Monoclinic Li2WOF5 from first principles

This crystal was derived from Li2MoOF5 (Cm; itself a constructed crystal) by replacing Mo by W.

Method
We optimised the atoms and lattice with plane-wave r2SCAN in our DFT code, keeping the symmetry. For comparison we relaxed it with the hybrid HSE06 (our DFT code), PBEsol (our DFT code) and the machine-learned potential PET-OMat-S.

Computing times, on virtual CPUs of a shared AMD EPYC server
Method | k-points | One run
r2SCAN (our DFT code) | 8×8×7 | 92 s on 1 CPU
PBEsol (our DFT code) | 8×8×7 | 55 s on 1 CPU
r2SCAN (our DFT code, second run) | 8×8×7 | 54 s on 1 CPU
MVS (VASP) | 8×8×7 | not given
HSE06 (our DFT code) | 8×8×7 | 94 s on 4 CPUs
PET-OMat-S | n/a | under 1 s on 1 CPU
One run is the wall time to compute the 9-atom cell from scratch, at fixed geometry with those k-points, plus any analysis of its bands, orbitals and charges, which differs between methods.

HSE06 tends to make a metal's bands too wide and its moments too large, so a GGA is often nearer to measurement. The density of states is a broadened average over interpolated bands, and can be 20% or more from the value at the Fermi level itself.

Structure
The crystal is monoclinic (Cm). Its primitive cell in extended XYZ format, in Å:
9
Lattice="2.4518 -4.2707 0.0223 2.4518 4.2707 0.0223 0.0054 0 4.531" pbc="T T T"
Li 2.487 -2.877 4.495
Li 2.487 2.877 4.495
O 1.001 0 3.296
F 4.038 0 1.086
F 3.358 -1.382 3.303
F 3.358 1.382 3.303
F 1.748 1.374 1.019
F 1.748 -1.374 1.019
W 2.388 0 2.286

Properties
Formation energy (eV/atom): r2SCAN gives −2.852, HSE06 gives −2.687, PBEsol gives −2.645
Volume per atom (Å³): r2SCAN gives 10.54, HSE06 gives 10.77, PBEsol gives 10.66, PET-OMat-S gives 11.27
Bulk modulus (GPa): PBEsol gives 60, PET-OMat-S gives 57
Density of states at E_F (states/eV per atom): r2SCAN gives 0.59, HSE06 gives 0.51, PBEsol gives 0.58
Shear modulus (GPa): PBEsol gives 36, PET-OMat-S gives 33
Debye temperature from elasticity (K): PBEsol gives 388, PET-OMat-S gives 377

It has no band gap in r2SCAN, and the states at the Fermi level are mainly W d. It has none in HSE06 either.

Stability
At 0 K, r2SCAN finds no imaginary vibration at the zone centre.